Relaxed structures: P63/mmc La(0001) on Pnma SrY2O4(101)

8 cells of La(0001) on 2 of SrY2O4(101), with [1-100] along [010]; the film is strained by +4.8% and +3.7% in the plane and −3.2% along its normal. The learned potential PET-MAD placed the film on the substrate, for up to three pairs of terminations. DFT then relaxed up to 6 Å on each side of the interface, with the rest of the substrate held and the rest of the film rigid, and the same atoms of each slab alone.

The strained slab of P63/mmc La(0001) alone (La32), relaxed in r2SCAN+rVV10:
32
Lattice="6.8076 0 0 0 15.5546 0 0 0 21.6" pbc="T T F"
La 5.644 1.57 6.493
La 2.23 3.52 6.493
La 5.637 5.459 6.493
La 2.238 7.405 6.494
La 5.63 9.345 6.493
La 2.243 11.294 6.494
La 5.632 13.243 6.493
La 2.231 15.175 6.494
La 3.427 1.573 9.295
La 0.024 3.518 9.299
La 3.429 5.462 9.299
La 0.025 7.406 9.297
La 3.428 9.35 9.302
La 0.023 11.295 9.293
La 3.429 13.239 9.302
La 0.024 15.183 9.3
La 5.625 1.58 12.338
La 2.222 3.525 12.338
La 5.625 5.469 12.338
La 2.222 7.413 12.338
La 5.625 9.357 12.338
La 2.222 11.302 12.338
La 5.625 13.246 12.338
La 2.222 15.19 12.338
La 1.068 1.575 15.02
La 4.472 3.519 15.02
La 1.068 5.463 15.02
La 4.472 7.408 15.02
La 1.068 9.352 15.02
La 4.472 11.296 15.02
La 1.068 13.241 15.02
La 4.472 15.185 15.02
